Relaxed crystal structures

ZnAl2TaS6 (R-3m), relaxed in r2SCAN+rVV10:
{"group": "R-3m", "cell": {"a": 3.561, "c": 54.165}, "sites": [["Zn", "3a", 0, 0, 0], ["Al", "6c", 0, 0, 0.2687], ["Ta", "3b", 0, 0, 0.5], ["S", "6c", 0, 0, 0.0833], ["S", "6c", 0, 0, 0.1931], ["S", "6c", 0, 0, 0.3086]]}

ZnAl2TaS6 (I41md), relaxed in r2SCAN+rVV10:
{"group": "I4_1md", "cell": {"a": 7.098, "c": 29.964}, "sites": [["Zn", "4a", 0, 0, 0.2035], ["Zn", "4a", 0, 0, 0.5469], ["Ta", "8b", 0, 0.2163, 0.0044], ["Al", "8b", 0, 0.2531, 0.3393], ["Al", "8b", 0, 0.2381, 0.6728], ["S", "8b", 0, 0.2398, 0.2547], ["S", "8b", 0, 0.2302, 0.7533], ["S", "8b", 0, 0.2329, 0.0852], ["S", "8b", 0, 0.2626, 0.9231], ["S", "8b", 0, 0.2228, 0.418], ["S", "8b", 0, 0.2701, 0.5908]]}

ZnAl2TaS6 (Imma), relaxed in r2SCAN+rVV10:
{"group": "Imma", "cell": {"a": 7.071, "b": 20.966, "c": 10.036}, "sites": [["Zn", "8h", 0, 0.0839, 0.3782], ["Ta", "8h", 0, 0.1802, 0.9764], ["Al", "4a", 0, 0, 0], ["Al", "4c", 0.25, 0.25, 0.25], ["Al", "8g", 0.25, 0.0825, 0.75], ["S", "16j", 0.2306, 0.0842, 0.9906], ["S", "8i", 0.2635, 0.25, 0.0088], ["S", "8h", 0, 0.9945, 0.241], ["S", "8h", 0, 0.1725, 0.2362], ["S", "8h", 0, 0.1624, 0.745]]}

ZnAl2TaS6 (P3m1), relaxed in r2SCAN+rVV10:
{"group": "P3m1", "cell": {"a": 3.517, "c": 18.117}, "sites": [["Al", "1a", 0, 0, 0], ["S", "1b", "1/3", "2/3", 0.0792], ["Al", "1b", "1/3", "2/3", 0.2018], ["S", "1c", "2/3", "1/3", 0.2557], ["S", "1a", 0, 0, 0.4132], ["Ta", "1b", "1/3", "2/3", 0.4969], ["S", "1a", 0, 0, 0.5785], ["S", "1b", "1/3", "2/3", 0.7491], ["Zn", "1c", "2/3", "1/3", 0.7947], ["S", "1c", "2/3", "1/3", 0.9353]]}

ZnAl2TaS6 (P2/m), relaxed in r2SCAN+rVV10:
{"group": "P2/m", "cell": {"a": 7.031, "b": 7.026, "c": 29.739, "beta": 90.09}, "sites": [["Ta", "1a", 0, 0, 0], ["Ta", "1d", 0.5, 0, 0], ["Ta", "4o", 0.7457, 0.2175, 0.0738], ["Ta", "2n", 1.0216, 0.5, 0.1533], ["Al", "2n", 0.4919, 0.5, 0.1609], ["Al", "4o", 0.2467, 0.2532, 0.2467], ["Al", "2m", -0.0003, 0, 0.3314], ["Al", "2m", 0.4988, 0, 0.3311], ["Al", "4o", 0.7493, 0.2501, 0.4155], ["Al", "1f", 0, 0.5, 0.5], ["Al", "1h", 0.5, 0.5, 0.5], ["Zn", "2m", 0.7502, 0, 0.2068], ["Zn", "2n", 0.7478, 0.5, 0.2887], ["Zn", "2n", 0.2491, 0.5, 0.3735], ["Zn", "2m", 0.2499, 0, 0.4578], ["S", "4o", 0.7493, 0.2519, -0.0056], ["S", "2m", 1.0087, 0, 0.0834], ["S", "2m", 0.4858, 0, 0.0836], ["S", "2n", -0.0057, 0.5, 0.0761], ["S", "2n", 0.5207, 0.5, 0.0826], ["S", "4o", 0.749, 0.2669, 0.1607], ["S", "4o", 0.2482, 0.2545, 0.1652], ["S", "2n", 0.4802, 0.5, 0.2424], ["S", "2n", 0.014, 0.5, 0.2434], ["S", "2m", 0.4793, 0, 0.2502], ["S", "2m", 0.0182, 0, 0.2506], ["S", "4o", 0.2495, 0.2333, 0.3278], ["S", "4o", 0.7488, 0.2328, 0.3344], ["S", "2m", 0.9821, 0, 0.4122], ["S", "2m", 0.5168, 0, 0.4122], ["S", "2n", 0.982, 0.5, 0.4189], ["S", "2n", 0.5168, 0.5, 0.419], ["S", "4o", 0.75, 0.2673, 0.4967]]}

ZnAl2TiS6 (P2/m), no spin, relaxed in r2SCAN+rVV10:
{"group": "P2/m", "cell": {"a": 7.029, "b": 7.021, "c": 29.781, "beta": 90.05}, "sites": [["Ti", "1a", 0, 0, 0], ["Ti", "1d", 0.5, 0, 0], ["Ti", "4o", 0.7495, 0.2504, 0.079], ["Ti", "2n", 1.0316, 0.5, 0.1592], ["Al", "2n", 0.4925, 0.5, 0.1633], ["Al", "4o", 0.2478, 0.2517, 0.2463], ["Al", "2m", 0.0005, 0, 0.3314], ["Al", "2m", 0.4987, 0, 0.3313], ["Al", "4o", 0.7496, 0.25, 0.4157], ["Al", "1f", 0, 0.5, 0.5], ["Al", "1h", 0.5, 0.5, 0.5], ["Zn", "2m", 0.749, 0, 0.2062], ["Zn", "2n", 0.7476, 0.5, 0.2895], ["Zn", "2n", 0.2494, 0.5, 0.3735], ["Zn", "2m", 0.2499, 0, 0.4578], ["S", "4o", 0.7496, 0.2408, -0.0011], ["S", "2m", 0.9903, 0, 0.081], ["S", "2m", 0.5107, 0, 0.081], ["S", "2n", -0.0056, 0.5, 0.0798], ["S", "2n", 0.5141, 0.5, 0.0823], ["S", "4o", 0.7507, 0.2694, 0.1616], ["S", "4o", 0.253, 0.2558, 0.1653], ["S", "2n", 0.4805, 0.5, 0.2439], ["S", "2n", 0.0144, 0.5, 0.244], ["S", "2m", 0.4808, 0, 0.2505], ["S", "2m", 0.0178, 0, 0.2504], ["S", "4o", 0.2493, 0.2333, 0.3278], ["S", "4o", 0.7495, 0.2323, 0.3347], ["S", "2m", 0.9824, 0, 0.4123], ["S", "2m", 0.5168, 0, 0.4123], ["S", "2n", 0.9824, 0.5, 0.419], ["S", "2n", 0.5169, 0.5, 0.419], ["S", "4o", 0.75, 0.2672, 0.4966]]}

ZnAl2TiS6 (Imma), no spin, relaxed in r2SCAN+rVV10:
{"group": "Imma", "cell": {"a": 7.044, "b": 21.092, "c": 9.975}, "sites": [["Zn", "8h", 0, 0.0835, 0.3725], ["Ti", "8h", 0, 0.1728, 0.9826], ["Al", "4a", 0, 0, 0], ["Al", "4c", 0.25, 0.25, 0.25], ["Al", "8g", 0.25, 0.0848, 0.75], ["S", "16j", 0.2337, 0.0833, 0.9925], ["S", "8i", 0.2426, 0.25, 0.0035], ["S", "8h", 0, 0.9933, 0.2396], ["S", "8h", 0, 0.1732, 0.2403], ["S", "8h", 0, 0.1621, 0.7515]]}

ZnAl2TaS6 (Cm), relaxed in r2SCAN+rVV10:
{"group": "Cm", "cell": {"a": 12.235, "b": 7.024, "c": 34.196, "beta": 89.99}, "sites": [["Ta", "2a", 0.478, 0, 0.997], ["Ta", "4b", 0.2148, 0.2666, 0.9978], ["Ta", "2a", 0.3075, 0, 0.9231], ["Ta", "2a", 0.636, 0, 0.0679], ["Ta", "4b", 0.5703, 0.2231, 0.1495], ["Ta", "2a", 0.1424, 0, 0.8424], ["Al", "2a", 0.8182, 0, 0.1555], ["Al", "2a", -0.0208, 0, 0.2398], ["Al", "2a", 0.145, 0, 0.3258], ["Al", "4b", 0.8949, 0.2498, 0.3258], ["Al", "2a", 0.311, 0, 0.4102], ["Al", "2a", 0.4771, 0, 0.4947], ["Al", "4b", 0.2271, 0.2499, 0.4947], ["Al", "2a", 0.6433, 0, 0.5791], ["Al", "2a", 0.8093, 0, 0.6637], ["Al", "4b", 0.5592, 0.2498, 0.6635], ["Al", "2a", -0.0231, 0, 0.7483], ["Al", "4b", 0.8937, 0.2581, 0.8322], ["Zn", "2a", 0.308, 0, 0.22], ["Zn", "2a", 0.6458, 0, 0.2657], ["Zn", "2a", 0.6442, 0, 0.3894], ["Zn", "2a", -0.0222, 0, 0.4312], ["Zn", "2a", -0.0237, 0, 0.5581], ["Zn", "2a", 0.3098, 0, 0.6001], ["Zn", "2a", 0.3077, 0, 0.7261], ["Zn", "2a", 0.6459, 0, 0.7693], ["S", "2a", 0.3036, 0, 0.0356], ["S", "2a", 0.8131, 0, 0.0358], ["S", "4b", 0.0497, 0.2345, 0.0355], ["S", "2a", 0.6365, 0, 0.9515], ["S", "2a", 0.136, 0, 0.9552], ["S", "4b", 0.8898, 0.2425, 0.9559], ["S", "2a", 0.6448, 0, 0.1972], ["S", "2a", 0.1317, 0, 0.1959], ["S", "4b", 0.401, 0.2662, 0.1972], ["S", "2a", -0.0206, 0, 0.1172], ["S", "2a", 0.4655, 0, 0.1123], ["S", "4b", 0.2335, 0.2627, 0.115], ["S", "2a", -0.0216, 0, 0.3635], ["S", "2a", 0.4658, 0, 0.3664], ["S", "4b", 0.7342, 0.2675, 0.3664], ["S", "2a", 0.3112, 0, 0.2881], ["S", "2a", 0.8255, 0, 0.2849], ["S", "4b", 0.5551, 0.2697, 0.285], ["S", "2a", 0.3105, 0, 0.5322], ["S", "2a", 0.7979, 0, 0.5354], ["S", "4b", 0.0664, 0.2677, 0.5353], ["S", "2a", 0.6436, 0, 0.4571], ["S", "2a", 0.1564, 0, 0.4538], ["S", "4b", 0.8878, 0.2678, 0.454], ["S", "2a", 0.6431, 0, 0.7012], ["S", "2a", 0.1297, 0, 0.7039], ["S", "4b", 0.3989, 0.268, 0.7043], ["S", "2a", -0.0244, 0, 0.6259], ["S", "2a", 0.4885, 0, 0.6227], ["S", "4b", 0.22, 0.2678, 0.6229], ["S", "2a", -0.0298, 0, 0.872], ["S", "2a", 0.4601, 0, 0.8723], ["S", "4b", 0.7282, 0.2477, 0.8736], ["S", "2a", 0.3048, 0, 0.7938], ["S", "2a", 0.8238, 0, 0.7924], ["S", "4b", 0.5546, 0.2678, 0.7915]]}

ZnAl2TaS6 (Cm), relaxed in r2SCAN+rVV10:
{"group": "Cm", "cell": {"a": 14.061, "b": 14.05, "c": 29.759, "beta": 90.14}, "sites": [["Zn", "2a", 0, 0, 0], ["Zn", "2a", 0.0005, 0, 0.3352], ["Zn", "2a", 0.2504, 0, 0.2507], ["Zn", "2a", 0.251, 0, 0.5858], ["Zn", "2a", 0.5001, 0, 0.9998], ["Zn", "2a", 0.5006, 0, 0.3352], ["Zn", "2a", 0.7504, 0, 0.2507], ["Zn", "2a", 0.7507, 0, 0.5864], ["Zn", "4b", 0.0011, 0.25, 0.4194], ["Zn", "4b", 0.2498, 0.25, 0.1665], ["Zn", "4b", 0.2519, 0.25, 0.5041], ["Zn", "4b", 0.4991, 0.25, 0.0817], ["Al", "2a", 0.125, 0, 0.1245], ["Al", "2a", 0.1259, 0, 0.4614], ["Al", "2a", 0.3747, 0, 0.1241], ["Al", "2a", 0.3764, 0, 0.4618], ["Al", "2a", 0.6251, 0, 0.1244], ["Al", "2a", 0.6259, 0, 0.4615], ["Al", "2a", 0.8746, 0, 0.1241], ["Al", "2a", 0.8762, 0, 0.4618], ["Al", "4b", 0.0025, 0.1265, 0.5461], ["Al", "4b", 0.0027, 0.3734, 0.5462], ["Al", "4b", 0.1255, 0.25, 0.2929], ["Al", "4b", 0.2483, 0.1266, 0.0398], ["Al", "4b", 0.2483, 0.3733, 0.0398], ["Al", "4b", 0.251, 0.1251, 0.3774], ["Al", "4b", 0.251, 0.375, 0.3774], ["Al", "4b", 0.3709, 0.2492, 0.9542], ["Al", "4b", 0.3755, 0.25, 0.2929], ["Al", "4b", 0.3801, 0.25, 0.6316], ["Al", "4b", 0.5, 0.1251, 0.2085], ["Al", "4b", 0.4999, 0.3749, 0.2085], ["Ta", "2a", 0.1109, 0, 0.7958], ["Ta", "2a", 0.3732, 0, 0.7918], ["Ta", "2a", 0.6384, 0, 0.7899], ["Ta", "2a", 0.8827, 0, 0.7951], ["Ta", "4b", 0.1154, 0.2486, 0.6393], ["Ta", "4b", 0.1357, 0.2502, 0.9464], ["Ta", "4b", 0.251, 0.3908, 0.7191], ["Ta", "4b", 0.2556, 0.1118, 0.7193], ["Ta", "4b", 0.4974, 0.1098, 0.866], ["Ta", "4b", 0.4978, 0.3905, 0.8677], ["S", "2a", 0.1163, 0, 0.2052], ["S", "2a", 0.1168, 0, 0.5422], ["S", "2a", 0.1255, 0, 0.7108], ["S", "2a", 0.1291, 0, 0.877], ["S", "2a", 0.1341, 0, 0.0437], ["S", "2a", 0.1346, 0, 0.3806], ["S", "2a", 0.3648, 0, 0.0433], ["S", "2a", 0.3672, 0, 0.3807], ["S", "2a", 0.3684, 0, 0.8761], ["S", "2a", 0.383, 0, 0.7083], ["S", "2a", 0.3838, 0, 0.2052], ["S", "2a", 0.3863, 0, 0.5426], ["S", "2a", 0.6164, 0, 0.2052], ["S", "2a", 0.617, 0, 0.5423], ["S", "2a", 0.6204, 0, 0.7076], ["S", "2a", 0.6278, 0, 0.8753], ["S", "2a", 0.6342, 0, 0.0436], ["S", "2a", 0.6346, 0, 0.3807], ["S", "2a", 0.8646, 0, 0.0433], ["S", "2a", 0.8672, 0, 0.3807], ["S", "2a", 0.868, 0, 0.8772], ["S", "2a", 0.8811, 0, 0.7105], ["S", "2a", 0.8837, 0, 0.2052], ["S", "2a", 0.886, 0, 0.5427], ["S", "4b", 0.0005, 0.1336, 0.2896], ["S", "4b", 0.0005, 0.3664, 0.2896], ["S", "4b", 0.001, 0.1166, 0.465], ["S", "4b", 0.0011, 0.3833, 0.465], ["S", "4b", 0.0018, 0.1264, 0.6277], ["S", "4b", 0.002, 0.3718, 0.6273], ["S", "4b", 0.0018, 0.377, 0.7872], ["S", "4b", 0.1163, 0.25, 0.2119], ["S", "4b", 0.1189, 0.2499, 0.5494], ["S", "4b", 0.1226, 0.25, 0.8691], ["S", "4b", 0.1281, 0.2504, 0.7168], ["S", "4b", 0.1321, 0.25, 0.0364], ["S", "4b", 0.1346, 0.25, 0.3739], ["S", "4b", 0.2482, 0.1233, 0.7984], ["S", "4b", 0.2488, 0.1271, 0.9584], ["S", "4b", 0.2491, 0.3726, 0.9582], ["S", "4b", 0.2499, 0.1166, 0.1209], ["S", "4b", 0.2505, 0.1336, 0.2963], ["S", "4b", 0.2505, 0.3664, 0.2963], ["S", "4b", 0.2499, 0.3833, 0.1209], ["S", "4b", 0.2513, 0.1164, 0.4584], ["S", "4b", 0.2513, 0.1333, 0.6318], ["S", "4b", 0.2513, 0.3836, 0.4584], ["S", "4b", 0.2517, 0.3661, 0.6323], ["S", "4b", 0.2542, 0.3725, 0.7986], ["S", "4b", 0.3651, 0.2499, 0.0355], ["S", "4b", 0.3672, 0.25, 0.3739], ["S", "4b", 0.3672, 0.2503, 0.71], ["S", "4b", 0.3838, 0.25, 0.212], ["S", "4b", 0.3848, 0.2493, 0.8759], ["S", "4b", 0.3858, 0.2502, 0.5503], ["S", "4b", 0.4991, 0.3663, 0.954], ["S", "4b", 0.4986, 0.3692, 0.7881], ["S", "4b", 0.4997, 0.1164, 0.1274], ["S", "4b", 0.4998, 0.1334, 0.9537], ["S", "4b", 0.4996, 0.3836, 0.1274]]}

ZnAl2S4 (I-4), no spin, relaxed in r2SCAN+rVV10:
{"group": "I-4", "cell": {"a": 5.28, "c": 10.313}, "sites": [["Zn", "2a", 0, 0, 0], ["Al", "2b", 0, 0, 0.5], ["Al", "2c", 0, 0.5, 0.25], ["S", "8g", 0.2588, 0.2538, 0.13]]}

ZnAl2TaS6 (P-1), relaxed in r2SCAN+rVV10:
{"group": "P-1", "cell": {"a": 8.097, "b": 8.06, "c": 6.176, "alpha": 96.97, "beta": 98.81, "gamma": 83.73}, "sites": [["Ta", "2i", 0.087, 0.923, 0.2086], ["Zn", "2i", 0.7021, 0.2779, 0.2758], ["Al", "2i", 0.2215, 0.4284, 0.2042], ["Al", "2i", 0.6133, 0.7798, 0.2957], ["S", "2i", 0.0474, 0.2102, 0.1222], ["S", "2i", 0.8059, 0.9791, 0.3787], ["S", "2i", 0.1149, 0.6561, 0.3911], ["S", "2i", 0.3639, 0.877, 0.1068], ["S", "2i", 0.2829, 0.4598, 0.8749], ["S", "2i", 0.5619, 0.716, 0.6172]]}

ZnAl2TaS6 (P2/c), relaxed in r2SCAN+rVV10:
{"group": "P2/n", "cell": {"a": 7.082, "b": 20.935, "c": 9.91, "beta": 89.3}, "sites": [["Ta", "2a", 0, 0, 0], ["Ta", "4g", 0.0098, 0.1474, 0.0061], ["Ta", "2f", 0.25, 0.0703, 0.75], ["Al", "4g", -0.0002, 0.3305, 0.0009], ["Al", "2c", 0, 0.5, 0], ["Al", "2e", 0.75, 0.0784, 0.75], ["Al", "2e", 0.25, 0.2447, 0.25], ["Al", "2f", 0.75, 0.2448, 0.25], ["Al", "2f", 0.25, 0.4159, 0.75], ["Al", "2e", 0.75, 0.4159, 0.75], ["Zn", "4g", -0.006, 0.2503, 0.6192], ["Zn", "4g", 0.0022, 0.4149, 0.3744], ["S", "4g", 0.2706, 0.0776, 1.0006], ["S", "4g", 0.7431, 0.0804, 0.9925], ["S", "4g", 0.2324, 0.246, 0.006], ["S", "4g", 0.7737, 0.2456, 0.0082], ["S", "4g", 0.2303, 0.4152, 0.9917], ["S", "4g", 0.7685, 0.4153, 0.9923], ["S", "4g", 0.0083, 0.0032, 0.2517], ["S", "4g", -0.0003, 0.1666, 0.2459], ["S", "4g", 0.9989, 0.1583, 0.7574], ["S", "4g", -0.0003, 0.338, 0.7586], ["S", "4g", 0.0008, 0.3236, 0.2422], ["S", "4g", 0.0001, 0.5061, 0.2417]]}

ZnAl2TaS6 (P1), relaxed in r2SCAN+rVV10:
{"group": "P1", "cell": {"a": 7.054, "b": 7.031, "c": 34.205, "alpha": 90.07, "beta": 89.86, "gamma": 119.96}, "sites": [["Ta", "1a", 0.002, 0.501, 0.997], ["Ta", "1a", 0.4718, 0.5039, 0.9965], ["Ta", "1a", 0.4717, 0.9677, 0.997], ["Ta", "1a", 0.6487, 0.3289, 0.9224], ["Ta", "1a", 0.3138, 0.6575, 0.0668], ["Ta", "1a", 0.1801, 0.8128, 0.149], ["Ta", "1a", 0.1803, 0.3705, 0.1489], ["Ta", "1a", 0.8166, 0.1627, 0.8414], ["Al", "1a", 0.6766, 0.8398, 0.1546], ["Al", "1a", -0.0028, 0.0005, 0.239], ["Al", "1a", 0.3284, 0.1663, 0.3251], ["Al", "1a", 0.8282, 0.1661, 0.325], ["Al", "1a", 0.8282, 0.6665, 0.325], ["Al", "1a", 0.6598, 0.3323, 0.4094], ["Al", "1a", -0.0086, 0.4983, 0.4939], ["Al", "1a", 0.4915, 0.4984, 0.4939], ["Al", "1a", 0.4915, -0.0015, 0.4939], ["Al", "1a", 0.3228, 0.6646, 0.5783], ["Al", "1a", 0.6544, 0.8302, 0.6627], ["Al", "1a", 0.1544, 0.8306, 0.6628], ["Al", "1a", 0.1548, 0.3306, 0.6627], ["Al", "1a", -0.0154, -0.0019, 0.7474], ["Al", "1a", 0.3239, 0.1732, 0.8313], ["Al", "1a", 0.8071, 0.6563, 0.8313], ["Zn", "1a", 0.6541, 0.3287, 0.2193], ["Zn", "1a", 0.3303, 0.6672, 0.2652], ["Zn", "1a", 0.3265, 0.6655, 0.3886], ["Zn", "1a", -0.0068, -0.0009, 0.4305], ["Zn", "1a", -0.0102, -0.0024, 0.5573], ["Zn", "1a", 0.6563, 0.3311, 0.5993], ["Zn", "1a", 0.6536, 0.329, 0.7252], ["Zn", "1a", 0.3153, 0.6671, 0.7684], ["S", "1a", 0.6474, 0.3251, 0.0344], ["S", "1a", 0.6677, 0.8341, 0.0352], ["S", "1a", 0.1413, 0.3049, 0.0348], ["S", "1a", 0.1412, 0.8377, 0.0347], ["S", "1a", 0.3138, 0.6577, 0.9504], ["S", "1a", 0.3099, 0.1556, 0.9547], ["S", "1a", 0.8192, 0.1558, 0.9548], ["S", "1a", 0.8208, 0.6683, 0.9551], ["S", "1a", 0.3275, 0.6655, 0.1968], ["S", "1a", 0.3022, 0.153, 0.1951], ["S", "1a", 0.8401, 0.6881, 0.1965], ["S", "1a", 0.8403, 0.1554, 0.1965], ["S", "1a", 0.0001, 0.0013, 0.1166], ["S", "1a", 0.9707, 0.4868, 0.1114], ["S", "1a", 0.5068, 0.5174, 0.1142], ["S", "1a", 0.5063, 0.9918, 0.1142], ["S", "1a", -0.0052, -0.0002, 0.3628], ["S", "1a", 0.9699, 0.4873, 0.3657], ["S", "1a", 0.5063, 0.023, 0.3657], ["S", "1a", 0.5065, 0.4879, 0.3657], ["S", "1a", 0.6613, 0.3326, 0.2874], ["S", "1a", 0.6897, 0.8468, 0.2843], ["S", "1a", 0.1489, 0.8464, 0.2842], ["S", "1a", 0.1491, 0.3067, 0.2843], ["S", "1a", 0.6578, 0.3319, 0.5315], ["S", "1a", 0.6328, 0.8194, 0.5346], ["S", "1a", 0.1695, 0.3555, 0.5345], ["S", "1a", 0.1697, 0.8198, 0.5345], ["S", "1a", 0.325, 0.6649, 0.4563], ["S", "1a", 0.3502, 0.1775, 0.4531], ["S", "1a", 0.8131, 0.1771, 0.4532], ["S", "1a", 0.8133, 0.6413, 0.4532], ["S", "1a", 0.3205, 0.6643, 0.7004], ["S", "1a", 0.2952, 0.1514, 0.7036], ["S", "1a", 0.8327, 0.6882, 0.7035], ["S", "1a", 0.8332, 0.1515, 0.703], ["S", "1a", -0.0116, -0.0032, 0.6251], ["S", "1a", 0.0131, 0.5097, 0.622], ["S", "1a", 0.4763, 0.5091, 0.6221], ["S", "1a", 0.4763, 0.9735, 0.6221], ["S", "1a", -0.011, 0.9911, 0.8712], ["S", "1a", 0.9809, 0.5002, 0.8728], ["S", "1a", 0.4794, -0.0026, 0.8727], ["S", "1a", 0.4982, 0.4821, 0.8713], ["S", "1a", 0.6544, 0.326, 0.7929], ["S", "1a", 0.6738, 0.8439, 0.7905], ["S", "1a", 0.1362, 0.8444, 0.7917], ["S", "1a", 0.137, 0.308, 0.7907]]}

ZnAl2TiS6 (Cm), no spin, relaxed in r2SCAN+rVV10:
{"group": "Cm", "cell": {"a": 12.2, "b": 7.026, "c": 34.345, "beta": 90.05}, "sites": [["Ti", "2a", 0.478, 0, 0.997], ["Ti", "4b", 0.2266, 0.2418, 0.9972], ["Ti", "2a", 0.3094, 0, 0.9141], ["Ti", "2a", 0.6407, 0, 0.0759], ["Ti", "4b", 0.5618, 0.249, 0.1565], ["Ti", "2a", 0.1326, 0, 0.8415], ["Al", "2a", 0.8045, 0, 0.1633], ["Al", "2a", -0.0281, 0, 0.2461], ["Al", "2a", 0.1387, 0, 0.3308], ["Al", "4b", 0.8885, 0.2499, 0.3308], ["Al", "2a", 0.3052, 0, 0.4149], ["Al", "2a", 0.4718, 0, 0.4991], ["Al", "4b", 0.2218, 0.25, 0.4991], ["Al", "2a", 0.6385, 0, 0.5832], ["Al", "2a", 0.8051, 0, 0.6673], ["Al", "4b", 0.555, 0.2501, 0.6673], ["Al", "2a", -0.0275, 0, 0.7517], ["Al", "4b", 0.8877, 0.2535, 0.8354], ["Zn", "2a", 0.3078, 0, 0.2258], ["Zn", "2a", 0.6385, 0, 0.2687], ["Zn", "2a", 0.6384, 0, 0.3942], ["Zn", "2a", -0.028, 0, 0.4358], ["Zn", "2a", -0.0283, 0, 0.5624], ["Zn", "2a", 0.3052, 0, 0.604], ["Zn", "2a", 0.3051, 0, 0.7306], ["Zn", "2a", 0.6396, 0, 0.772], ["S", "2a", 0.3048, 0, 0.0379], ["S", "2a", 0.8013, 0, 0.0394], ["S", "4b", 0.0568, 0.2594, 0.039], ["S", "2a", 0.6384, 0, 0.9585], ["S", "2a", 0.1423, 0, 0.9596], ["S", "4b", 0.8864, 0.2541, 0.9584], ["S", "2a", 0.6374, 0, 0.2009], ["S", "2a", 0.1285, 0, 0.2033], ["S", "4b", 0.3958, 0.2686, 0.2029], ["S", "2a", -0.0292, 0, 0.123], ["S", "2a", 0.476, 0, 0.1217], ["S", "4b", 0.2232, 0.2607, 0.1222], ["S", "2a", -0.0279, 0, 0.3682], ["S", "2a", 0.4599, 0, 0.3713], ["S", "4b", 0.728, 0.2678, 0.3712], ["S", "2a", 0.3053, 0, 0.2933], ["S", "2a", 0.8177, 0, 0.2901], ["S", "4b", 0.549, 0.2688, 0.2901], ["S", "2a", 0.3053, 0, 0.5364], ["S", "2a", 0.793, 0, 0.5395], ["S", "4b", 0.0613, 0.2679, 0.5395], ["S", "2a", 0.6384, 0, 0.4616], ["S", "2a", 0.1507, 0, 0.4583], ["S", "4b", 0.8824, 0.268, 0.4584], ["S", "2a", 0.6386, 0, 0.7045], ["S", "2a", 0.1263, 0, 0.7078], ["S", "4b", 0.3946, 0.2681, 0.7078], ["S", "2a", -0.0285, 0, 0.6298], ["S", "2a", 0.4838, 0, 0.6266], ["S", "4b", 0.2156, 0.2678, 0.6267], ["S", "2a", -0.0351, 0, 0.8738], ["S", "2a", 0.4651, 0, 0.8751], ["S", "4b", 0.7221, 0.2577, 0.8765], ["S", "2a", 0.3023, 0, 0.7979], ["S", "2a", 0.8172, 0, 0.7951], ["S", "4b", 0.549, 0.2658, 0.7946]]}

ZnAl2TaS6 (Pmc21), relaxed in r2SCAN+rVV10:
{"group": "Pmc2_1", "cell": {"a": 7.018, "b": 29.753, "c": 7.027}, "sites": [["Ta", "2a", 0, -0.0019, 0.0058], ["Ta", "4c", 0.2223, 0.0732, 0.7344], ["Ta", "2b", 0.5, 0.1531, 0.005], ["Al", "2b", 0.5, 0.1611, 0.4762], ["Al", "4c", 0.2532, 0.2465, 0.2309], ["Al", "2a", 0, 0.3313, 0.9836], ["Al", "2a", 0, 0.331, 0.4827], ["Al", "4c", 0.2501, 0.4155, 0.7325], ["Al", "2b", 0.5, 0.5, -0.0173], ["Zn", "2a", 0, 0.2066, 0.7346], ["Zn", "2b", 0.5, 0.2886, 0.7324], ["Zn", "2b", 0.5, 0.3734, 0.2327], ["Zn", "2a", 0, 0.4577, 0.233], ["S", "4c", 0.2521, 0.994, 0.746], ["S", "2a", 0, 0.0827, -0.0076], ["S", "2a", 0, 0.0848, 0.4762], ["S", "2b", 0.5, 0.0755, 0.9858], ["S", "2b", 0.5, 0.0826, 0.5053], ["S", "4c", 0.267, 0.1605, 0.7345], ["S", "4c", 0.2549, 0.1651, 0.2332], ["S", "2b", 0.5, 0.2424, 0.4651], ["S", "2b", 0.5, 0.2432, -0.0016], ["S", "2a", 0, 0.2501, 0.4638], ["S", "2a", 0, 0.2505, 0.0022], ["S", "4c", 0.2335, 0.3277, 0.2333], ["S", "4c", 0.2329, 0.3344, 0.7327], ["S", "2a", 0, 0.4122, 0.9655], ["S", "2a", 0, 0.4121, 0.5], ["S", "2b", 0.5, 0.4189, 0.9653], ["S", "2b", 0.5, 0.419, 0.4999], ["S", "4c", 0.2671, 0.4966, 0.7327]]}

ZnAl2TaS6 (P21/c), relaxed in r2SCAN+rVV10:
{"group": "P2_1/c", "cell": {"a": 18.161, "b": 7.118, "c": 6.142, "beta": 96.98}, "sites": [["Zn", "4e", 0.1995, 0.1288, 0.1485], ["Al", "4e", 0.0004, 0.6249, 0.7451], ["Al", "4e", 0.2022, 0.6213, 0.1578], ["Ta", "4e", 0.5019, 0.1299, 0.2883], ["S", "4e", 0.0691, 0.1276, 0.1108], ["S", "4e", 0.0731, 0.6228, 0.1078], ["S", "4e", 0.2481, 0.628, 0.84], ["S", "4e", 0.2519, 0.1223, 0.8341], ["S", "4e", 0.4179, 0.1272, 0.5671], ["S", "4e", 0.4229, 0.6191, 0.552]]}
